Relaxed structures from a DFT study of HBr adsorbed on hydroxylated wurtzite ZnO(10-10), with 3.0 terminal OH, 3.0 bridging OH and 3.0 H2O per nm²

They can include metastable forms and reference structures, such as a clean host or a free molecule. Learned potentials proposed many of the starting structures, and made any amorphous part.

A slab (BrH33O80Zn64), relaxed in r2SCAN+rVV10 with the first 88 atoms held:
178
Lattice="12.9027 0 0 0 10.3924 0 0 0 31" pbc="T T F"
H 1.854 4.167 5.003
H 8.318 4.17 5.008
H 1.847 9.373 5
H 8.319 9.37 5.009
H 6.069 4.037 5.57
H 12.515 4.037 5.569
H 6.075 9.238 5.571
H 12.517 9.236 5.568
O 1.286 4.003 5.761
O 5.088 4.026 5.765
O 7.744 4.007 5.762
O 11.533 4.026 5.764
O 1.282 9.206 5.76
O 5.092 9.226 5.764
O 7.747 9.205 5.763
O 11.533 9.224 5.76
H 4.942 3.122 6.176
H 11.389 3.121 6.174
H 4.946 8.321 6.171
H 11.388 8.32 6.169
H 1.544 2.453 6.562
H 7.999 2.456 6.565
H 1.546 7.647 6.561
H 8.002 7.651 6.565
O 4.84 1.925 7.349
O 11.291 1.925 7.347
Zn 1.596 5.087 7.326
Zn 8.048 5.091 7.327
O 4.841 7.121 7.347
O 11.292 7.121 7.347
Zn 1.595 10.286 7.326
Zn 8.048 10.287 7.33
Zn 4.858 0.016 7.388
Zn 11.307 0.016 7.384
O 1.598 1.899 7.387
O 8.049 1.902 7.389
Zn 4.857 5.213 7.388
Zn 11.308 5.212 7.388
O 1.599 7.095 7.386
O 8.051 7.097 7.39
Zn 3.285 2.573 8.286
Zn 6.37 2.577 8.334
Zn 9.738 2.574 8.288
Zn 12.822 2.575 8.333
O 3.223 4.545 8.29
O 9.675 4.546 8.292
Zn 3.287 7.769 8.285
Zn 6.372 7.772 8.333
Zn 9.739 7.77 8.288
Zn 12.823 7.772 8.332
O 3.223 9.742 8.289
O 9.676 9.742 8.292
O 0.008 4.541 8.365
O 6.46 4.542 8.366
O 0.007 9.737 8.365
O 6.46 9.737 8.367
O 3.217 1.942 10.145
O 9.669 1.943 10.146
O 3.217 7.139 10.144
O 9.669 7.139 10.147
O 0 1.941 10.18
O 6.451 1.942 10.181
Zn 0.002 5.164 10.217
Zn 3.221 5.161 10.169
Zn 6.453 5.164 10.218
Zn 9.673 5.161 10.171
O 0 7.138 10.18
O 6.451 7.138 10.181
Zn 0.001 10.359 10.217
Zn 3.221 10.357 10.169
Zn 6.452 10.36 10.218
Zn 9.673 10.357 10.171
Zn 1.617 2.58 11.08
Zn 4.825 2.575 11.082
Zn 8.068 2.58 11.08
Zn 11.278 2.576 11.082
O 1.624 4.546 11.136
O 4.824 4.545 11.131
O 8.075 4.546 11.136
O 11.277 4.545 11.132
Zn 1.617 7.777 11.079
Zn 4.826 7.771 11.081
Zn 8.068 7.777 11.08
Zn 11.279 7.772 11.082
O 1.623 9.742 11.136
O 4.824 9.74 11.131
O 8.075 9.743 11.136
O 11.276 9.74 11.132
O 1.585 7.159 12.946
O 4.833 7.154 12.948
O 1.598 1.963 12.95
O 4.841 1.96 12.953
O 8.059 1.963 12.954
O 11.29 1.957 12.953
Zn 1.613 5.192 12.982
Zn 4.842 5.181 12.982
Zn 8.065 5.19 12.991
Zn 11.29 5.187 12.985
O 8.067 7.16 12.961
O 11.276 7.161 12.975
Zn 1.603 10.389 12.988
Zn 4.837 10.382 12.981
Zn 8.073 10.384 12.993
Zn 11.283 10.376 12.987
Zn 3.216 2.58 13.875
Zn 6.45 2.582 13.906
Zn 9.675 2.603 13.877
Zn 12.897 2.57 13.917
O 0.007 4.548 13.903
O 3.223 4.553 13.895
O 6.455 4.558 13.921
O 9.675 4.58 13.927
Zn 3.204 7.786 13.857
Zn 6.447 7.779 13.88
Zn 9.666 7.759 13.94
Zn 12.895 7.787 13.914
O 9.675 9.73 13.917
O 3.218 9.756 13.901
O 6.454 9.753 13.912
O 12.901 9.762 13.929
Zn 3.288 0.011 15.747
O 3.209 1.972 15.726
O 9.693 1.962 15.712
Zn 3.297 5.181 15.738
Zn 12.873 5.193 15.746
O 3.188 7.144 15.696
O 6.429 7.145 15.749
Zn 6.366 0.009 15.765
Zn 9.776 0.004 15.755
O -0.001 1.961 15.794
O 6.429 1.973 15.78
Zn 6.389 5.171 15.785
Zn 9.743 5.179 15.797
O 9.618 7.158 15.845
O 12.898 7.164 15.783
Zn 12.834 10.382 15.795
Zn 4.785 7.838 16.608
Zn 8.08 2.457 16.736
Zn 4.813 2.64 16.715
Zn 11.277 2.639 16.723
O 1.627 4.516 16.692
O 8.06 4.469 16.653
O 11.326 4.547 16.694
O 4.829 4.554 16.739
Zn 8.002 7.779 16.719
O 1.62 9.706 16.693
O 4.826 9.735 16.71
O 11.291 9.72 16.745
O 8.068 9.768 16.652
Zn 1.617 2.509 16.77
Zn 1.615 7.698 16.767
Zn 11.283 7.818 16.75
H 1.696 5.078 17.511
H 1.669 10.26 17.519
H 8.103 10.295 17.501
H 8.185 4.71 17.614
H 11.426 5.643 17.804
H 4.768 5.734 17.85
H 4.731 0.549 17.929
H 11.19 0.555 17.94
O 1.924 1.415 18.323
O 8.399 1.396 18.302
O 4.571 1.452 18.323
O 11.039 1.462 18.328
O 11.444 6.54 18.298
O 2.022 6.629 18.316
O 4.668 6.651 18.273
H 3.587 1.455 18.514
H 10.049 1.475 18.507
H 3.695 6.686 18.523
O 7.405 7.464 18.608
H 6.458 7.243 18.702
H 10.705 6.426 18.93
H 1.365 1.579 19.087
H 7.93 1.671 19.096
H 1.432 6.746 19.066
H 7.89 6.712 19.062
Br 8.925 4.986 19.602

A slab (BrH33O80Zn64), relaxed in r2SCAN+rVV10 with the first 88 atoms held:
178
Lattice="12.9027 0 0 0 10.3924 0 0 0 31" pbc="T T F"
H 1.854 4.167 5.003
H 8.318 4.17 5.008
H 1.847 9.373 5
H 8.319 9.37 5.009
H 6.069 4.037 5.57
H 12.515 4.037 5.569
H 6.075 9.238 5.571
H 12.517 9.236 5.568
O 1.286 4.003 5.761
O 5.088 4.026 5.765
O 7.744 4.007 5.762
O 11.533 4.026 5.764
O 1.282 9.206 5.76
O 5.092 9.226 5.764
O 7.747 9.205 5.763
O 11.533 9.224 5.76
H 4.942 3.122 6.176
H 11.389 3.121 6.174
H 4.946 8.321 6.171
H 11.388 8.32 6.169
H 1.544 2.453 6.562
H 7.999 2.456 6.565
H 1.546 7.647 6.561
H 8.002 7.651 6.565
O 4.84 1.925 7.349
O 11.291 1.925 7.347
Zn 1.596 5.087 7.326
Zn 8.048 5.091 7.327
O 4.841 7.121 7.347
O 11.292 7.121 7.347
Zn 1.595 10.286 7.326
Zn 8.048 10.287 7.33
Zn 4.858 0.016 7.388
Zn 11.307 0.016 7.384
O 1.598 1.899 7.387
O 8.049 1.902 7.389
Zn 4.857 5.213 7.388
Zn 11.308 5.212 7.388
O 1.599 7.095 7.386
O 8.051 7.097 7.39
Zn 3.285 2.573 8.286
Zn 6.37 2.577 8.334
Zn 9.738 2.574 8.288
Zn 12.822 2.575 8.333
O 3.223 4.545 8.29
O 9.675 4.546 8.292
Zn 3.287 7.769 8.285
Zn 6.372 7.772 8.333
Zn 9.739 7.77 8.288
Zn 12.823 7.772 8.332
O 3.223 9.742 8.289
O 9.676 9.742 8.292
O 0.008 4.541 8.365
O 6.46 4.542 8.366
O 0.007 9.737 8.365
O 6.46 9.737 8.367
O 3.217 1.942 10.145
O 9.669 1.943 10.146
O 3.217 7.139 10.144
O 9.669 7.139 10.147
O 0 1.941 10.18
O 6.451 1.942 10.181
Zn 0.002 5.164 10.217
Zn 3.221 5.161 10.169
Zn 6.453 5.164 10.218
Zn 9.673 5.161 10.171
O 0 7.138 10.18
O 6.451 7.138 10.181
Zn 0.001 10.359 10.217
Zn 3.221 10.357 10.169
Zn 6.452 10.36 10.218
Zn 9.673 10.357 10.171
Zn 1.617 2.58 11.08
Zn 4.825 2.575 11.082
Zn 8.068 2.58 11.08
Zn 11.278 2.576 11.082
O 1.624 4.546 11.136
O 4.824 4.545 11.131
O 8.075 4.546 11.136
O 11.277 4.545 11.132
Zn 1.617 7.777 11.079
Zn 4.826 7.771 11.081
Zn 8.068 7.777 11.08
Zn 11.279 7.772 11.082
O 1.623 9.742 11.136
O 4.824 9.74 11.131
O 8.075 9.743 11.136
O 11.276 9.74 11.132
O 1.595 7.167 12.948
O 8.055 7.157 12.949
Zn 1.61 0.007 12.976
Zn 4.854 0.006 12.973
Zn 8.061 -0.001 12.987
O 1.621 1.972 12.964
O 4.852 1.971 12.972
O 8.034 1.964 12.963
O 11.277 1.963 12.959
Zn 1.597 5.197 12.977
Zn 4.85 5.175 12.988
Zn 8.064 5.183 12.992
Zn 11.284 5.187 12.98
O 4.845 7.155 12.957
O 11.29 7.16 12.953
Zn 11.281 10.385 12.983
Zn 3.238 2.595 13.915
Zn 9.65 2.576 13.915
Zn 12.895 2.589 13.89
O 9.678 4.548 13.892
O 0 4.564 13.916
O 3.209 4.562 13.874
O 6.458 4.556 13.928
Zn 3.216 7.787 13.851
Zn 6.459 7.762 13.909
Zn 9.668 7.788 13.881
Zn 12.893 7.78 13.907
O 6.445 9.746 13.936
O 0.008 9.757 13.903
O 3.234 9.763 13.901
O 9.667 9.761 13.912
Zn 6.453 2.582 13.975
Zn 3.229 0.059 15.698
Zn 3.259 5.199 15.71
Zn 9.766 5.182 15.741
O 9.67 7.148 15.715
O 3.185 7.183 15.706
Zn 6.491 0.027 15.757
Zn 9.748 0.014 15.769
O 3.255 1.992 15.788
O 9.62 1.969 15.763
O 12.898 1.965 15.758
Zn 6.407 5.15 15.807
Zn 12.82 5.194 15.772
O 6.461 7.153 15.787
O 12.895 7.165 15.78
Zn 12.825 10.391 15.752
O 6.437 1.958 15.862
O 8.111 4.511 16.649
Zn 1.601 2.536 16.73
Zn 11.256 2.623 16.693
O 1.602 4.531 16.684
O 11.296 4.531 16.727
O 4.787 4.588 16.655
Zn 4.816 7.664 16.667
Zn 11.259 7.821 16.701
O 1.628 9.723 16.679
O 4.832 9.67 16.682
O 8.067 9.673 16.696
O 11.3 9.726 16.707
Zn 1.597 7.713 16.754
Zn 8.091 7.682 16.777
Zn 4.876 2.684 16.888
Zn 8.037 2.513 16.961
H 8.138 5.04 17.491
H 1.66 5.082 17.509
H 4.759 10.145 17.537
H 1.613 10.285 17.501
H 8.196 10.258 17.521
H 11.325 0.534 17.895
H 11.197 5.732 17.913
H 4.738 5.729 18.018
O 8.588 1.19 18.301
O 1.757 1.423 18.313
O 11.172 1.429 18.315
O 1.93 6.642 18.32
O 8.423 6.601 18.319
O 11.051 6.637 18.318
O 4.274 1.309 18.38
O 4.558 6.648 18.363
H 3.261 1.38 18.542
H 10.178 1.379 18.501
H 10.066 6.64 18.521
H 3.566 6.651 18.531
H 1.132 1.585 19.025
H 8.072 1.4 19.09
H 4.767 1.704 19.125
H 7.827 6.654 19.071
H 1.358 6.793 19.077
Br 6.418 3.354 19.178
